Relaxed structures from a DFT study of Al(CH3)2 adsorbed on W(110)

They can include metastable forms and reference structures, such as a clean host or a free molecule. Learned potentials proposed many of the starting structures, and made any amorphous part.

A slab (AlC2H6W64), relaxed in rev-vdW-DF2 with the first 32 atoms held:
73
Lattice="10.9878 0 0 -3.6626 10.3594 0 0 0 25" pbc="T T F"
W 0 0 6
W 2.747 0 6
W 5.494 0 6
W 8.241 0 6
W -0.916 2.59 6
W 1.831 2.59 6
W 4.578 2.59 6
W 7.325 2.59 6
W -1.831 5.18 6
W 0.916 5.18 6
W 3.663 5.18 6
W 6.41 5.18 6
W -2.747 7.769 6
W 0 7.769 6
W 2.747 7.769 6
W 5.494 7.769 6
W 0.916 1.295 8.243
W 3.663 1.295 8.243
W 6.41 1.295 8.243
W 9.156 1.295 8.243
W 0 3.885 8.243
W 2.747 3.885 8.243
W 5.494 3.885 8.243
W 8.241 3.885 8.243
W -0.916 6.475 8.243
W 1.831 6.475 8.243
W 4.578 6.475 8.243
W 7.325 6.475 8.243
W -1.831 9.064 8.243
W 0.916 9.064 8.243
W 3.663 9.064 8.243
W 6.41 9.064 8.243
W 5.493 -0.001 10.486
W 8.238 0.007 10.485
W 1.825 2.58 10.469
W 4.578 2.588 10.491
W 7.32 2.595 10.489
W 10.067 2.59 10.489
W 0.911 5.177 10.486
W 3.664 5.184 10.492
W 6.399 5.187 10.497
W 9.155 5.179 10.486
W -2.739 7.769 10.485
W 0.008 7.766 10.489
W 2.759 7.763 10.496
W 5.494 7.771 10.484
W -0.913 10.355 10.489
W 7.323 10.355 10.49
W 0.923 1.306 12.65
W 7.357 6.478 12.634
W 3.66 9.084 12.642
W 6.424 9.083 12.628
W 3.671 1.285 12.663
W 6.406 1.299 12.657
W 9.152 1.304 12.656
W 2.724 3.841 12.65
W -0.008 3.894 12.657
W 5.472 3.87 12.676
W 8.228 3.885 12.659
W -0.904 6.475 12.658
W 1.832 6.456 12.68
W -1.822 9.067 12.658
W 0.922 9.053 12.661
W 4.592 6.505 12.787
Al 3.501 5.167 14.832
H 5.612 7.328 14.839
C 4.896 6.616 15.289
H 5.521 5.942 15.901
H 4.258 7.229 15.948
H 2.147 3.642 16.412
C 2.866 4.459 16.553
H 3.712 4.081 17.148
H 2.373 5.259 17.131

A slab (AlC2H6W64), relaxed in rev-vdW-DF2 with the first 32 atoms held:
73
Lattice="10.9878 0 0 -3.6626 10.3594 0 0 0 25" pbc="T T F"
W 0 0 6
W 2.747 0 6
W 5.494 0 6
W 8.241 0 6
W -0.916 2.59 6
W 1.831 2.59 6
W 4.578 2.59 6
W 7.325 2.59 6
W -1.831 5.18 6
W 0.916 5.18 6
W 3.663 5.18 6
W 6.41 5.18 6
W -2.747 7.769 6
W 0 7.769 6
W 2.747 7.769 6
W 5.494 7.769 6
W 0.916 1.295 8.243
W 3.663 1.295 8.243
W 6.41 1.295 8.243
W 9.156 1.295 8.243
W 0 3.885 8.243
W 2.747 3.885 8.243
W 5.494 3.885 8.243
W 8.241 3.885 8.243
W -0.916 6.475 8.243
W 1.831 6.475 8.243
W 4.578 6.475 8.243
W 7.325 6.475 8.243
W -1.831 9.064 8.243
W 0.916 9.064 8.243
W 3.663 9.064 8.243
W 6.41 9.064 8.243
W 8.238 0.007 10.485
W 1.825 2.58 10.469
W 4.578 2.585 10.487
W 7.319 2.596 10.489
W 10.067 2.591 10.489
W 0.913 5.179 10.489
W 3.666 5.183 10.492
W 6.399 5.188 10.497
W 9.156 5.179 10.486
W -2.739 7.769 10.485
W 0.007 7.766 10.489
W 2.758 7.762 10.497
W 5.495 7.771 10.484
W -0.913 10.355 10.489
W 1.831 10.358 10.486
W 7.323 10.356 10.49
W 0.923 1.306 12.65
W 2.716 3.846 12.65
W 7.349 6.479 12.639
W 3.657 9.092 12.636
W 6.423 9.084 12.627
W 3.673 1.289 12.658
W 6.406 1.304 12.658
W 9.154 1.304 12.657
W -0.012 3.89 12.661
W 5.474 3.877 12.678
W 8.227 3.886 12.66
W -0.908 6.473 12.658
W 1.827 6.451 12.678
W -1.821 9.065 12.657
W 0.921 9.052 12.659
W 4.6 6.501 12.788
Al 3.638 5.067 14.83
H 5.239 7.622 14.852
C 4.707 6.764 15.298
H 5.454 6.268 15.941
H 3.919 7.216 15.926
H 2.529 3.344 16.398
C 3.127 4.252 16.546
H 4.029 3.983 17.119
H 2.539 4.963 17.149

A slab (AlC2H6W64), relaxed in rev-vdW-DF2 with the first 32 atoms held:
73
Lattice="10.9878 0 0 -3.6626 10.3594 0 0 0 25" pbc="T T F"
W 0 0 6
W 2.747 0 6
W 5.494 0 6
W 8.241 0 6
W -0.916 2.59 6
W 1.831 2.59 6
W 4.578 2.59 6
W 7.325 2.59 6
W -1.831 5.18 6
W 0.916 5.18 6
W 3.663 5.18 6
W 6.41 5.18 6
W -2.747 7.769 6
W 0 7.769 6
W 2.747 7.769 6
W 5.494 7.769 6
W 0.916 1.295 8.243
W 3.663 1.295 8.243
W 6.41 1.295 8.243
W 9.156 1.295 8.243
W 0 3.885 8.243
W 2.747 3.885 8.243
W 5.494 3.885 8.243
W 8.241 3.885 8.243
W -0.916 6.475 8.243
W 1.831 6.475 8.243
W 4.578 6.475 8.243
W 7.325 6.475 8.243
W -1.831 9.064 8.243
W 0.916 9.064 8.243
W 3.663 9.064 8.243
W 6.41 9.064 8.243
W -0.001 0.003 10.489
W 2.747 0.003 10.487
W 1.822 2.593 10.496
W 4.576 2.59 10.489
W 7.317 2.576 10.463
W 10.072 2.582 10.488
W -1.82 5.188 10.496
W 0.91 5.178 10.495
W 3.661 5.185 10.491
W 6.402 5.175 10.48
W -2.743 7.775 10.483
W 0.009 7.764 10.494
W 2.762 7.774 10.476
W 5.501 7.766 10.491
W 1.827 10.355 10.49
W 4.582 10.357 10.491
W 6.423 1.299 12.643
W 2.79 3.85 12.649
W 8.218 3.824 12.633
W -1.831 9.066 12.65
W 0.91 9.067 12.644
W 0.921 1.321 12.662
W 3.67 1.292 12.662
W 9.178 1.295 12.667
W -0.003 3.899 12.735
W 5.498 3.898 12.67
W -0.921 6.504 12.712
W 1.84 6.451 12.682
W 4.572 6.471 12.66
W 7.33 6.5 12.687
W 3.658 9.059 12.653
W 6.411 9.066 12.659
C 0.42 5.699 14.428
H 1.47 6.078 14.706
H 0.435 4.638 14.823
Al 8.41 5.227 14.805
H -0.215 6.27 15.141
C 8.682 5.222 16.749
H -1.44 4.606 17.036
H -2.16 6.239 17.143
H 7.793 4.796 17.24

A slab (AlC2H6W64), relaxed in rev-vdW-DF2 with the first 32 atoms held:
73
Lattice="10.9878 0 0 -3.6626 10.3594 0 0 0 25" pbc="T T F"
W 0 0 6
W 2.747 0 6
W 5.494 0 6
W 8.241 0 6
W -0.916 2.59 6
W 1.831 2.59 6
W 4.578 2.59 6
W 7.325 2.59 6
W -1.831 5.18 6
W 0.916 5.18 6
W 3.663 5.18 6
W 6.41 5.18 6
W -2.747 7.769 6
W 0 7.769 6
W 2.747 7.769 6
W 5.494 7.769 6
W 0.916 1.295 8.243
W 3.663 1.295 8.243
W 6.41 1.295 8.243
W 9.156 1.295 8.243
W 0 3.885 8.243
W 2.747 3.885 8.243
W 5.494 3.885 8.243
W 8.241 3.885 8.243
W -0.916 6.475 8.243
W 1.831 6.475 8.243
W 4.578 6.475 8.243
W 7.325 6.475 8.243
W -1.831 9.064 8.243
W 0.916 9.064 8.243
W 3.663 9.064 8.243
W 6.41 9.064 8.243
W 2.739 0.006 10.498
W 5.498 0.008 10.466
W -0.91 2.586 10.493
W 1.831 2.598 10.48
W 4.575 2.593 10.489
W 7.323 2.591 10.485
W 0.916 5.175 10.489
W 3.655 5.185 10.498
W 6.405 5.181 10.489
W 9.15 5.172 10.466
W 0 7.769 10.487
W 2.751 7.771 10.489
W 5.486 7.767 10.48
W 8.232 7.775 10.498
W -3.653 10.353 10.5
W 4.584 10.355 10.493
W 6.395 1.291 12.646
W 9.101 1.334 12.649
W 8.24 3.9 12.646
W -0.953 6.427 12.648
W 0.948 9.115 12.648
W 0.902 1.278 12.693
W 3.659 1.302 12.658
W 0.005 3.858 12.664
W 2.731 3.883 12.655
W 5.487 3.89 12.658
W 1.813 6.488 12.708
W 4.574 6.49 12.655
W 7.318 6.475 12.658
W -1.771 9.021 12.741
W 3.689 9.068 12.664
W 6.421 9.083 12.693
C -3.1 9.961 14.373
Al 0.085 7.71 14.723
H 0.623 0.649 14.797
H 6.919 9.556 14.797
H -2.296 9.392 14.919
C 0.004 7.758 16.686
H -0.923 7.29 17.05
H 0.855 7.21 17.119
H 0.041 8.793 17.056

A slab (AlC2H6W64), relaxed in rev-vdW-DF2 with the first 32 atoms held:
73
Lattice="10.9878 0 0 -3.6626 10.3594 0 0 0 25" pbc="T T F"
W 0 0 6
W 2.747 0 6
W 5.494 0 6
W 8.241 0 6
W -0.916 2.59 6
W 1.831 2.59 6
W 4.578 2.59 6
W 7.325 2.59 6
W -1.831 5.18 6
W 0.916 5.18 6
W 3.663 5.18 6
W 6.41 5.18 6
W -2.747 7.769 6
W 0 7.769 6
W 2.747 7.769 6
W 5.494 7.769 6
W 0.916 1.295 8.243
W 3.663 1.295 8.243
W 6.41 1.295 8.243
W 9.156 1.295 8.243
W 0 3.885 8.243
W 2.747 3.885 8.243
W 5.494 3.885 8.243
W 8.241 3.885 8.243
W -0.916 6.475 8.243
W 1.831 6.475 8.243
W 4.578 6.475 8.243
W 7.325 6.475 8.243
W -1.831 9.064 8.243
W 0.916 9.064 8.243
W 3.663 9.064 8.243
W 6.41 9.064 8.243
W 5.493 -0.001 10.489
W 8.247 0.016 10.462
W -0.915 2.589 10.487
W 1.835 2.586 10.491
W 4.579 2.588 10.49
W 7.323 2.595 10.482
W 0.903 5.168 10.462
W 3.66 5.179 10.496
W 6.387 5.196 10.502
W 9.151 5.18 10.482
W -2.745 7.77 10.49
W 0 7.77 10.489
W 2.766 7.756 10.495
W 5.494 7.772 10.496
W -3.658 10.358 10.491
W -0.908 10.354 10.496
W 9.149 1.291 12.643
W 0.001 3.893 12.643
W 5.485 3.867 12.639
W 1.787 6.419 12.623
W 7.339 6.489 12.639
W 3.7 9.125 12.622
W 0.914 1.296 12.665
W 3.664 1.28 12.663
W 6.403 1.301 12.662
W 2.745 3.862 12.658
W 8.236 3.888 12.651
W -0.923 6.479 12.662
W 0.937 9.049 12.696
W -1.817 9.068 12.663
W 6.43 9.074 12.658
W 4.561 6.486 12.868
H 5.459 5.852 14.769
Al 2.909 7.654 14.78
C 4.618 6.447 15.228
H 4.087 5.715 15.857
H 5.132 7.192 15.856
H 1.355 8.752 16.504
C 2.254 8.123 16.572
H 1.998 7.216 17.143
H 3.022 8.677 17.134
